Relaxed structures from a DFT study of a free-standing (110) film of 8 cation layers cut from polar orthorhombic (Pca21) ZrO2; polar axis c, with 3 × (O replaced by 2 F) on each face per 37 Å² cell

They can include metastable forms, forms that only their symmetry keeps from distorting, and reference structures, such as a clean host or a free molecule. Many lattices were held, and may come from another functional. Learned potentials proposed many of the starting structures, and made any amorphous part.

A film (12 F, 26 O and 16 Zr atoms), relaxed in r2SCAN+rVV10:
54
Lattice="5.0847 0 0 0 7.3097 0 0 0 30.6" pbc="T T F"
F 1.74 3.484 7.004
F 1.178 6.874 7.067
F 4.572 4.27 8.51
F 2.478 1.406 8.555
F 4.142 6.615 8.665
Zr 1.279 3.277 8.818
Zr 1.05 7.218 8.914
F 1.996 5.298 9.059
O 0.101 1.687 9.242
O 2.812 3.219 10.21
Zr 3.802 5.193 10.378
Zr 3.754 1.47 10.701
O 2.452 7.21 10.677
O 0.35 4.047 10.816
O 5.06 6.825 10.866
O 0.021 1.724 12.226
O 3.016 4.841 12.231
O 2.544 1.886 12.503
Zr 1.277 7.306 12.518
Zr 1.303 3.612 12.567
O 0.564 5.522 13.181
O 3.086 7.049 13.661
Zr 3.837 1.722 14.154
O 0.043 3.366 14.3
Zr 3.848 5.266 14.259
O 0.522 0.566 14.452
O 2.576 3.605 14.48
O 3.094 1.249 15.952
O 0.03 5.47 15.956
Zr 1.296 3.829 16.147
O 2.583 5.718 16.11
Zr 1.323 0.07 16.241
O 0.565 2.035 16.737
O 3.026 3.575 17.276
Zr 3.907 1.852 17.912
Zr 3.802 5.485 17.866
O 0.104 7.147 17.91
O 2.676 0.128 18.11
O 0.284 4.119 18.271
O 2.582 5.238 19.521
O 2.513 2.221 19.559
Zr 1.41 0.286 19.67
O 5.062 1.752 19.779
Zr 1.172 3.773 20.096
F 0.044 5.941 20.092
O 2.677 0.096 21.198
O 4.418 3.827 21.208
Zr 3.743 1.885 21.577
Zr 3.696 5.691 21.736
F 1.739 2.526 21.841
F 5.027 0.179 21.915
F 1.756 4.969 21.868
F 3.929 2.113 23.436
F 3.88 5.599 23.596

A film (12 F, 26 O and 16 Zr atoms), relaxed in r2SCAN+rVV10:
54
Lattice="5.0847 0 0 0 7.3097 0 0 0 30.4" pbc="T T F"
F 1.744 3.452 6.993
F 1.175 6.884 7.063
F 4.595 4.276 8.503
F 2.491 1.39 8.561
F 4.146 6.617 8.67
Zr 1.293 3.272 8.813
Zr 1.053 7.208 8.914
F 2.015 5.292 9.035
O 0.118 1.684 9.252
O 2.84 3.215 10.186
Zr 3.808 5.181 10.376
Zr 3.749 1.452 10.692
O 2.446 7.191 10.677
O 0.377 4.063 10.81
O 5.053 6.831 10.872
O 0.004 1.737 12.23
O 3.03 4.815 12.229
Zr 1.268 0.002 12.517
O 2.532 1.885 12.484
Zr 1.292 3.61 12.576
O 0.574 5.525 13.187
O 3.107 7.052 13.622
Zr 3.823 1.723 14.142
Zr 3.832 5.262 14.246
O 0.034 3.373 14.316
O 0.534 0.594 14.451
O 2.573 3.583 14.469
O 3.076 1.191 15.945
O 0.029 5.513 15.928
O 2.576 5.723 16.079
Zr 1.29 3.833 16.151
Zr 1.281 0.063 16.254
O 0.564 2.043 16.773
O 3.119 3.57 17.207
Zr 3.833 5.484 17.819
Zr 3.809 1.781 17.879
O 5.074 7.21 17.913
O 2.547 0.046 18.167
O 0.49 4.283 18.166
O 2.508 2.263 19.521
O 2.923 5.03 19.588
Zr 1.206 0.335 19.704
O 4.987 1.907 19.719
Zr 1.266 3.917 20.02
O 0.301 5.881 20.213
O 2.663 0.102 21.141
F 4.559 3.804 21.364
Zr 3.596 1.888 21.481
Zr 3.836 5.824 21.586
F 1.605 2.479 21.726
F 5.035 0.397 21.834
F 2.054 4.821 21.896
F 3.72 2.207 23.333
F 4.283 5.648 23.407

A film (12 F, 26 O and 16 Zr atoms), relaxed in r2SCAN+rVV10:
54
Lattice="5.0847 0 0 0 7.3097 0 0 0 30.6" pbc="T T F"
F 1.354 3.387 7.01
F 1.338 7.252 6.993
F 4.197 4.046 8.64
F 2.521 1.658 8.694
F 4.289 6.521 8.71
Zr 1.077 3.385 8.871
Zr 1.19 7.253 8.861
O 1.782 5.326 9.174
O 0.113 1.616 9.409
Zr 3.502 5.263 10.366
O 2.385 3.325 10.559
O 2.571 0.056 10.71
Zr 3.735 1.809 10.801
F 0.101 6.607 10.905
O 4.923 3.818 11.011
O 2.694 5.2 12.245
O 0.041 1.51 12.296
Zr 1.27 3.644 12.529
Zr 1.439 7.197 12.632
O 2.575 1.919 12.689
O 0.393 5.518 13.156
O 3.006 7.066 13.952
Zr 3.93 1.704 14.262
O 0.085 3.348 14.299
Zr 3.909 5.309 14.428
O 2.611 3.726 14.512
O 0.478 0.406 14.552
O 3.024 1.375 16.051
O 0.068 5.366 16.091
Zr 1.368 3.783 16.177
Zr 1.39 0.079 16.339
O 2.627 5.744 16.305
O 0.469 2.027 16.652
O 2.941 3.575 17.445
O 0.037 7.174 17.914
Zr 3.985 1.895 17.971
Zr 3.816 5.451 18.073
O 2.588 0.273 18.307
O 0.156 3.894 18.358
O 2.385 5.276 19.593
F 2.647 2.486 19.695
Zr 1.198 7.284 19.803
O 0.033 1.726 19.893
O 4.932 5.768 20.043
Zr 0.965 3.831 20.237
O 2.661 0.166 21.194
O 4.329 3.766 21.427
Zr 3.74 1.838 21.74
Zr 3.624 5.706 21.732
F 5.07 0.124 21.907
F 1.753 2.57 21.891
F 1.66 5.046 21.963
F 3.897 1.844 23.607
F 3.905 5.705 23.591
